Relaxed structures: amorphous Co66B28Ta6

A learned potential made each cell by melting and quenching, and DFT then relaxed it at 0 K.

A cell of the glass, with its volume free (28 B, 66 Co and 6 Ta atoms), relaxed in r2SCAN:
100
Lattice="9.8867 0 0 0 9.8867 0 0 0 9.8867" pbc="T T T"
Co 7.078 2.664 0.128
Co 0.196 6.893 0.116
Co 2.51 7.391 0.168
Co 9.484 9.437 0.226
Co 2.223 0.057 0.299
B 7.675 0.646 0.27
Co 1.607 4.997 0.283
Ta 4.568 8.706 0.382
Co 2.019 2.477 0.519
Co 4.622 3.119 0.582
Co 4.145 5.699 0.656
Co 9.419 2.11 0.848
B 3.742 1.284 0.943
Co 5.741 0.93 1.008
Co 7.079 8.7 0.995
B 0.581 3.729 1.415
B 3.054 4.072 1.37
Co 6.331 4.749 1.445
B 5.642 6.914 1.56
B 1.45 6.962 1.842
B 1.947 8.684 1.778
Co 7.731 6.583 1.858
Co 8.267 3.62 2.107
Co 9.628 8.03 2.168
Co 0.959 0.797 2.262
Co 8.007 0.832 2.338
Co 9.877 5.505 2.323
Co 3.549 7.434 2.49
Co 3.364 0.121 2.578
Co 3.074 2.486 2.693
Co 2.27 5.358 2.683
Co 4.51 4.497 2.844
Co 5.607 9.364 2.921
Ta 5.888 2.292 2.972
B 9.505 9.607 3.348
Co 0.56 3.157 3.36
Co 7.689 8.606 3.52
Co 5.816 6.824 3.551
Co 6.886 4.636 3.77
Co 1.551 8.708 3.772
B 9.575 1.351 3.942
B 8.958 4.475 3.894
B 3.911 6.112 4.037
Co 8.094 2.651 4.181
Co 8.412 6.444 4.155
B 9.579 8.022 4.228
B 4.163 2.957 4.379
Co 3.865 8.605 4.536
Co 2.658 4.25 4.619
Co 4.6 0.996 4.796
Ta 1.981 1.417 4.783
B 5.942 8.656 4.772
Co 0.576 5.245 4.993
Co 7.054 0.573 5.108
Co 4.99 4.747 5.138
Co 2.383 6.757 5.151
B 6.76 6.002 5.345
Co 9.576 9.684 5.318
Co 6.295 2.92 5.725
Co 8.287 4.757 5.898
Co 5.067 7.004 5.851
Co 7.489 8.005 5.938
Co 0.027 7.333 6.11
Co 2.015 9.102 6.054
Ta 9.242 2.213 6.248
Co 3.666 2.849 6.336
Co 1.446 3.57 6.496
B 3.369 7.695 6.644
B 3.482 0.765 6.665
B 5.073 1.589 6.738
B 8.209 0.073 6.778
Co 3.395 5.269 6.832
Ta 5.321 9.233 7.033
Co 6.116 5.323 7.265
Co 6.808 1.355 7.641
Co 0.334 5.241 7.6
B 6.395 7.283 7.618
Co 1.921 1.512 7.732
Co 1.783 7.058 7.736
Co 0.298 9.591 7.653
Co 8.259 6.431 7.838
Co 7.822 3.644 7.882
Co 5.376 3.198 8.101
Co 2.957 9.116 8.134
Co 4.373 7.021 8.248
B 9.535 7.873 8.394
Co 7.644 8.877 8.358
Co 8.813 1.375 8.604
Co 3.011 3.651 8.605
Co 0.458 3.191 8.702
B 4.653 5.033 8.717
Co 4.327 1.163 8.804
B 2.907 5.733 8.84
B 1.18 8.478 9.101
B 6.195 0.14 9.15
B 6.332 4.479 9.292
B 0.754 1.14 9.415
Co 6.381 6.513 9.56
B 8.228 7.418 9.765
Ta 8.687 4.869 9.885

A cell of the glass, with its volume free (28 B, 66 Co and 6 Ta atoms), relaxed in r2SCAN:
100
Lattice="9.8814 0 0 0 9.8814 0 0 0 9.8814" pbc="T T T"
Co 7.349 1.326 0.109
Co 3.185 6.673 0.083
Ta 5.103 5.127 0.265
B 9.155 7.039 0.265
Co 0.903 8.555 0.267
B 6.11 9.312 0.385
Co 2.621 0.654 0.617
Co 2.705 4.291 0.583
Co 4.136 8.775 0.647
B 6.026 2.833 0.713
Co 0.549 3.065 1.119
B 9.1 9.795 1.134
Co 5.075 1.027 1.165
B 8.971 1.672 1.299
B 2.606 2.487 1.292
Co 7.952 3.638 1.291
Ta 1.031 6.007 1.476
Co 6.21 7.438 1.456
Co 8.258 5.887 1.8
B 4.232 7.266 1.891
Co 4.517 3.284 2.003
Co 7.25 9.622 2.067
Co 0.876 0.727 2.162
Co 2.307 8.281 2.223
Co 3.447 5.586 2.331
Co 9.378 8.151 2.259
B 9.502 4.284 2.452
Co 6.817 2.154 2.574
Co 5.982 5.048 2.667
Co 4.762 9.04 2.937
Co 3.312 1.468 2.951
B 5.268 1.053 3.157
Co 9.248 2.331 3.191
Ta 1.76 3.583 3.289
B 1.078 7.302 3.507
B 2.384 9.821 3.724
Co 7.816 4.273 3.806
Co 9.749 5.704 3.803
Co 4.955 6.803 3.845
Ta 7.453 7.267 3.806
B 8.465 9.43 3.75
Co 4.076 4.342 4.198
Co 0.518 9.154 4.17
Co 2.296 5.866 4.348
Co 6.671 0.222 4.367
B 7.549 2.391 4.523
Co 3.005 8.044 4.502
Co 5.487 2.45 4.603
Co 1.509 1.489 4.7
B 3.376 2.454 4.909
B 5.294 8.574 4.923
Co 4.109 0.403 4.958
Co 6.061 5.131 5.113
Co 8.898 1.081 5.178
Co 9.601 3.377 5.323
B 0.854 4.963 5.37
Co 8.306 5.702 5.846
Ta 0.522 7.234 5.833
Co 8.303 8.668 5.828
B 6.986 1.443 5.96
Co 4.03 6.19 6.04
Co 2.116 3.514 6.095
Co 2.073 9.355 6.142
B 0.117 9.628 6.081
Co 6.284 7.298 6.153
Co 7.195 3.487 6.325
Co 4.553 3.65 6.417
B 2.197 5.574 6.375
Co 6.095 9.646 6.659
Co 4.117 8.471 6.756
Co 0.83 1.389 6.971
Co 3.374 1.499 6.961
Co 0.546 5.116 7.392
Co 8.286 0.679 7.595
Co 9.116 2.98 7.644
Co 6.012 5.453 7.582
B 8.163 4.902 7.749
B 7.492 8.55 7.683
Co 5.978 1.919 7.763
Co 2.169 7.136 7.787
Co 8.595 6.889 7.898
Co 0.113 8.819 7.894
B 4.33 6.676 8.023
Co 3.365 4.845 8.095
B 5.245 3.736 8.247
Co 2.268 9.717 8.428
B 6.644 9.836 8.613
Co 4.617 0.269 8.689
Ta 1.634 2.895 8.741
Co 5.772 7.875 8.743
B 3.683 8.188 8.699
B 0.524 6.723 8.932
Co 7.112 3.674 8.968
B 1.644 5.373 9.132
Co 0.108 0.941 9.448
Co 4.123 2.563 9.391
Co 9.37 4.842 9.51
B 8.951 2.714 9.623
Co 7.294 6.101 9.642
Co 8.035 8.661 9.714

A cell of the glass, with its volume free (28 B, 66 Co and 6 Ta atoms), relaxed in r2SCAN:
100
Lattice="9.8778 0 0 0 9.8778 0 0 0 9.8778" pbc="T T T"
Co 9.517 0.718 0.061
Co 9.136 4.731 0.146
Co 3.431 0.554 0.291
Co 8.374 6.984 0.253
Co 7.448 9.294 0.334
Co 7.938 2.636 0.404
Ta 1.047 6.843 0.379
Co 0.455 2.862 0.602
Co 5.83 1.189 0.672
B 4.227 2.324 0.687
B 9.422 8.7 0.683
B 1.54 0.974 0.897
B 4.867 9.138 0.859
Co 3.175 5.855 1.145
B 1.555 4.516 1.168
Co 6.928 5.111 1.205
Co 4.776 3.961 1.559
B 7.044 7.074 1.744
Co 5.041 7.227 1.679
Co 2.95 8.482 1.708
Co 2.578 2.542 1.766
B 0.447 1.59 2.236
B 8.909 2.61 2.212
Co 0.804 9.38 2.163
Co 8.504 0.574 2.304
Co 9.236 5.825 2.286
Co 6.231 9.395 2.367
B 2.9 4.335 2.473
Co 4.122 0.877 2.563
Co 8.489 8.136 2.556
Ta 6.678 2.127 2.77
Co 0.64 3.634 2.849
B 3.315 6.979 2.895
B 0.483 7.466 2.873
B 6.11 4.477 3.046
Co 1.664 5.797 3.191
B 6.192 7.686 3.248
Co 8.133 4.062 3.371
B 2.654 9.686 3.443
Co 4.295 5.379 3.51
Co 4.513 3.002 3.697
Co 7.267 6.183 3.726
Co 1.622 1.381 3.789
Co 4.351 8.593 3.811
B 5.4 0.472 4.037
Co 1.889 8.02 4.135
B 0.16 4.784 4.418
Co 9.792 9.515 4.412
B 3.214 6.61 4.648
Ta 9.051 2.141 4.672
Ta 2.292 3.595 4.733
Co 9.4 6.977 4.713
Ta 7.326 9.102 4.759
Co 6.112 4.409 5.078
Co 3.668 1.258 5.176
Co 6.186 1.863 5.169
Co 5.41 7.032 5.178
B 2.07 9.744 5.179
B 4.576 3.098 5.745
Co 8.428 4.724 5.663
Co 1.481 6.082 5.739
Co 3.87 5.215 5.992
Co 5.17 9.521 6.043
Co 7.425 6.594 6.207
Co 1.217 1.383 6.264
Co 0.479 3.781 6.417
Co 3.284 7.672 6.425
Co 0.899 8.603 6.43
B 8.774 8.09 6.533
Co 8.854 0.375 6.667
B 6.838 0.728 6.658
Co 7.511 2.957 6.98
B 2.151 4.669 6.965
Co 3.051 2.921 7.149
Co 5.252 1.833 7.328
Co 5.426 4.175 7.403
Co 5.381 6.464 7.447
Co 6.999 8.728 7.448
Ta 3.043 0.065 7.538
B 4.856 8.315 7.571
Co 9.787 6.183 7.659
B 8.992 4.261 7.859
B 0.584 0.346 7.989
Co 9.491 2.303 8.125
B 7.956 7.136 8.114
B 1.725 7.758 8.075
Co 2.81 6.011 8.239
Co 7.344 5.213 8.461
Co 9.374 8.531 8.477
Co 7.428 1.126 8.571
Co 1.131 4.274 8.707
Co 5.334 9.772 8.738
B 3.96 1.947 8.817
Co 1.793 1.821 8.886
Co 3.722 7.894 9.329
Co 5.833 3.196 9.381
Co 6.167 7.486 9.443
Co 3.243 3.835 9.519
Co 4.99 5.473 9.574
Co 1.531 9.18 9.586
